Relaxed surfaces of IrIn3 (P42/mnm)

Miller indices refer to the conventional cell with roughly a = 7.0 Å, c = 7.2 Å. A slab's termination, or an adsorbate's site, needn't be the most stable one. Unless it was free, the lattice is the bulk crystal's, which may come from another functional.

A (100) slab with H added as an adsorbate (1 H, 48 In and 16 Ir atoms), relaxed in RPBE with the first 50 atoms held:
65
Lattice="7.4053 0 0 0 14.3185 0 0 0 28.6585" pbc="T T F"
In 3.703 14.064 5.339
In 0 0.327 5.54
In 1.849 4.43 6.968
In 5.557 4.43 6.968
In 1.703 11.839 6.962
In 5.703 11.839 6.962
Ir 0 2.519 7.171
Ir 0 9.761 7.209
In 1.932 7.944 7.653
In 5.473 7.944 7.653
In 2.003 0.954 8.158
In 5.403 0.954 8.158
Ir 3.703 5.906 8.309
Ir 3.703 13.071 8.427
In 3.703 10.484 9.267
In 0 3.427 9.606
In 3.703 3.495 9.559
In 0 10.443 9.653
In 1.894 6.114 10.477
In 5.511 6.114 10.477
Ir 3.703 1.035 10.603
Ir 3.703 8.185 10.61
In 1.965 13.115 10.581
In 5.441 13.115 10.581
Ir 0 4.739 11.931
In 1.804 2.468 12.024
In 5.601 2.468 12.024
In 1.86 9.62 12.016
In 5.545 9.62 12.016
Ir 0 11.848 11.968
In 3.703 0.066 13.108
In 3.703 7.093 13.05
In 0 7.177 13.077
In 0 14.301 13.081
In 1.804 4.691 14.135
In 5.601 4.691 14.135
In 1.86 11.858 14.143
In 5.545 11.858 14.143
Ir 0 2.42 14.228
Ir 0 9.63 14.19
Ir 3.703 13.293 15.549
Ir 3.703 6.124 15.555
In 1.965 8.363 15.578
In 5.441 8.363 15.578
In 1.894 1.045 15.681
In 5.511 1.045 15.681
In 0 11.035 16.505
In 0 3.732 16.552
In 3.703 3.665 16.6
In 3.703 10.993 16.892
Ir 3.723 8.423 17.787
Ir 3.717 1.238 17.851
In 2.024 6.168 17.91
In 5.453 6.254 18.085
In 1.934 13.524 18.5
In 5.509 13.552 18.539
Ir 0.031 4.629 18.988
Ir 0.011 11.747 19.046
In 1.854 2.699 19.188
In 5.565 2.739 19.188
In 1.666 9.641 19.216
In 5.66 9.766 19.182
H 0.079 12.181 20.61
In 0.411 6.703 20.678
In 3.643 7.324 20.778

A (100) slab with H added as an adsorbate (1 H, 48 In and 16 Ir atoms), relaxed in RPBE with the first 50 atoms held:
65
Lattice="7.4053 0 0 0 14.3185 0 0 0 28.6585" pbc="T T F"
In 3.703 14.064 5.339
In 0 0.327 5.54
In 1.849 4.43 6.968
In 5.557 4.43 6.968
In 1.703 11.839 6.962
In 5.703 11.839 6.962
Ir 0 2.519 7.171
Ir 0 9.761 7.209
In 1.932 7.944 7.653
In 5.473 7.944 7.653
In 2.003 0.954 8.158
In 5.403 0.954 8.158
Ir 3.703 5.906 8.309
Ir 3.703 13.071 8.427
In 3.703 10.484 9.267
In 0 3.427 9.606
In 3.703 3.495 9.559
In 0 10.443 9.653
In 1.894 6.114 10.477
In 5.511 6.114 10.477
Ir 3.703 1.035 10.603
Ir 3.703 8.185 10.61
In 1.965 13.115 10.581
In 5.441 13.115 10.581
Ir 0 4.739 11.931
In 1.804 2.468 12.024
In 5.601 2.468 12.024
In 1.86 9.62 12.016
In 5.545 9.62 12.016
Ir 0 11.848 11.968
In 3.703 0.066 13.108
In 3.703 7.093 13.05
In 0 7.177 13.077
In 0 14.301 13.081
In 1.804 4.691 14.135
In 5.601 4.691 14.135
In 1.86 11.858 14.143
In 5.545 11.858 14.143
Ir 0 2.42 14.228
Ir 0 9.63 14.19
Ir 3.703 13.293 15.549
Ir 3.703 6.124 15.555
In 1.965 8.363 15.578
In 5.441 8.363 15.578
In 1.894 1.045 15.681
In 5.511 1.045 15.681
In 0 11.035 16.505
In 0 3.732 16.552
In 3.703 3.665 16.6
In 3.703 10.993 16.892
Ir 3.703 8.424 17.766
Ir 3.703 1.238 17.851
In 2.001 6.211 18.003
In 5.405 6.211 18.003
In 1.914 13.539 18.53
In 5.492 13.539 18.53
Ir 0 4.638 18.983
Ir 0 11.749 19.04
In 1.849 2.727 19.191
In 5.556 2.727 19.191
In 1.697 9.685 19.212
In 5.708 9.685 19.212
In 0 6.804 20.63
H 0 12.136 20.619
In 3.703 7.362 20.809

A (100) slab (48 In and 16 Ir atoms), relaxed in RPBE with the first 50 atoms held:
64
Lattice="7.4053 0 0 0 14.3185 0 0 0 28.6585" pbc="T T F"
In 3.703 14.064 5.339
In 0 0.327 5.54
In 1.849 4.43 6.968
In 5.557 4.43 6.968
In 1.703 11.839 6.962
In 5.703 11.839 6.962
Ir 0 2.519 7.171
Ir 0 9.761 7.209
In 1.932 7.944 7.653
In 5.473 7.944 7.653
In 2.003 0.954 8.158
In 5.403 0.954 8.158
Ir 3.703 5.906 8.309
Ir 3.703 13.071 8.427
In 3.703 10.484 9.267
In 0 3.427 9.606
In 3.703 3.495 9.559
In 0 10.443 9.653
In 1.894 6.114 10.477
In 5.511 6.114 10.477
Ir 3.703 1.035 10.603
Ir 3.703 8.185 10.61
In 1.965 13.115 10.581
In 5.441 13.115 10.581
Ir 0 4.739 11.931
In 1.804 2.468 12.024
In 5.601 2.468 12.024
In 1.86 9.62 12.016
In 5.545 9.62 12.016
Ir 0 11.848 11.968
In 3.703 0.066 13.108
In 3.703 7.093 13.05
In 0 7.177 13.077
In 0 14.301 13.081
In 1.804 4.691 14.135
In 5.601 4.691 14.135
In 1.86 11.858 14.143
In 5.545 11.858 14.143
Ir 0 2.42 14.228
Ir 0 9.63 14.19
Ir 3.703 13.293 15.549
Ir 3.703 6.124 15.555
In 1.965 8.363 15.578
In 5.441 8.363 15.578
In 1.894 1.045 15.681
In 5.511 1.045 15.681
In 0 11.035 16.505
In 0 3.732 16.552
In 3.703 3.665 16.6
In 3.703 10.993 16.892
Ir 3.712 8.408 17.739
Ir 3.711 1.249 17.848
In 2.032 6.162 17.916
In 5.44 6.249 18.092
In 1.938 13.52 18.499
In 5.481 13.542 18.523
Ir 0.026 4.633 18.994
Ir 7.401 11.711 18.954
In 1.85 2.702 19.19
In 5.56 2.739 19.191
In 1.667 9.607 19.166
In 5.648 9.699 19.224
In 0.429 6.748 20.652
In 3.701 7.421 20.808

A (100) slab with S added as an adsorbate (48 In, 16 Ir and 1 S atoms), relaxed in RPBE with the first 50 atoms held:
65
Lattice="7.4053 0 0 0 14.3185 0 0 0 28.6585" pbc="T T F"
In 3.703 14.064 5.339
In 0 0.327 5.54
In 1.849 4.43 6.968
In 5.557 4.43 6.968
In 1.703 11.839 6.962
In 5.703 11.839 6.962
Ir 0 2.519 7.171
Ir 0 9.761 7.209
In 1.932 7.944 7.653
In 5.473 7.944 7.653
In 2.003 0.954 8.158
In 5.403 0.954 8.158
Ir 3.703 5.906 8.309
Ir 3.703 13.071 8.427
In 3.703 10.484 9.267
In 0 3.427 9.606
In 3.703 3.495 9.559
In 0 10.443 9.653
In 1.894 6.114 10.477
In 5.511 6.114 10.477
Ir 3.703 1.035 10.603
Ir 3.703 8.185 10.61
In 1.965 13.115 10.581
In 5.441 13.115 10.581
Ir 0 4.739 11.931
In 1.804 2.468 12.024
In 5.601 2.468 12.024
In 1.86 9.62 12.016
In 5.545 9.62 12.016
Ir 0 11.848 11.968
In 3.703 0.066 13.108
In 3.703 7.093 13.05
In 0 7.177 13.077
In 0 14.301 13.081
In 1.804 4.691 14.135
In 5.601 4.691 14.135
In 1.86 11.858 14.143
In 5.545 11.858 14.143
Ir 0 2.42 14.228
Ir 0 9.63 14.19
Ir 3.703 13.293 15.549
Ir 3.703 6.124 15.555
In 1.965 8.363 15.578
In 5.441 8.363 15.578
In 1.894 1.045 15.681
In 5.511 1.045 15.681
In 0 11.035 16.505
In 0 3.732 16.552
In 3.703 3.665 16.6
In 3.703 10.993 16.892
Ir 3.706 1.229 17.839
Ir 3.701 8.401 17.766
In 5.423 6.201 18.017
In 2.011 6.219 18.062
In 1.951 13.508 18.496
In 5.491 13.516 18.49
Ir 0.007 4.574 19.008
Ir 0.025 11.706 18.96
In 1.863 2.679 19.185
In 5.562 2.664 19.17
In 5.611 9.794 19.166
In 1.739 9.639 19.284
In 4.139 7.456 20.937
In 0.134 6.33 20.953
S 1.624 8.292 21.621

A (100) slab with S added as an adsorbate (48 In, 16 Ir and 1 S atoms), relaxed in RPBE with the first 50 atoms held:
65
Lattice="7.4053 0 0 0 14.3185 0 0 0 28.6585" pbc="T T F"
In 3.703 14.064 5.339
In 0 0.327 5.54
In 1.849 4.43 6.968
In 5.557 4.43 6.968
In 1.703 11.839 6.962
In 5.703 11.839 6.962
Ir 0 2.519 7.171
Ir 0 9.761 7.209
In 1.932 7.944 7.653
In 5.473 7.944 7.653
In 2.003 0.954 8.158
In 5.403 0.954 8.158
Ir 3.703 5.906 8.309
Ir 3.703 13.071 8.427
In 3.703 10.484 9.267
In 0 3.427 9.606
In 3.703 3.495 9.559
In 0 10.443 9.653
In 1.894 6.114 10.477
In 5.511 6.114 10.477
Ir 3.703 1.035 10.603
Ir 3.703 8.185 10.61
In 1.965 13.115 10.581
In 5.441 13.115 10.581
Ir 0 4.739 11.931
In 1.804 2.468 12.024
In 5.601 2.468 12.024
In 1.86 9.62 12.016
In 5.545 9.62 12.016
Ir 0 11.848 11.968
In 3.703 0.066 13.108
In 3.703 7.093 13.05
In 0 7.177 13.077
In 0 14.301 13.081
In 1.804 4.691 14.135
In 5.601 4.691 14.135
In 1.86 11.858 14.143
In 5.545 11.858 14.143
Ir 0 2.42 14.228
Ir 0 9.63 14.19
Ir 3.703 13.293 15.549
Ir 3.703 6.124 15.555
In 1.965 8.363 15.578
In 5.441 8.363 15.578
In 1.894 1.045 15.681
In 5.511 1.045 15.681
In 0 11.035 16.505
In 0 3.732 16.552
In 3.703 3.665 16.6
In 3.703 10.993 16.892
Ir 3.675 8.402 17.695
Ir 3.654 1.28 17.851
In 1.978 6.216 18.011
In 5.362 6.174 17.966
In 1.95 13.467 18.375
In 5.513 13.687 18.414
Ir 7.37 4.648 18.984
Ir 7.354 11.762 18.971
In 1.66 9.639 19.145
In 1.808 2.726 19.206
In 5.521 2.741 19.215
In 5.742 9.34 19.338
S 5.404 11.724 20.297
In 7.29 6.86 20.575
In 3.582 7.437 20.854
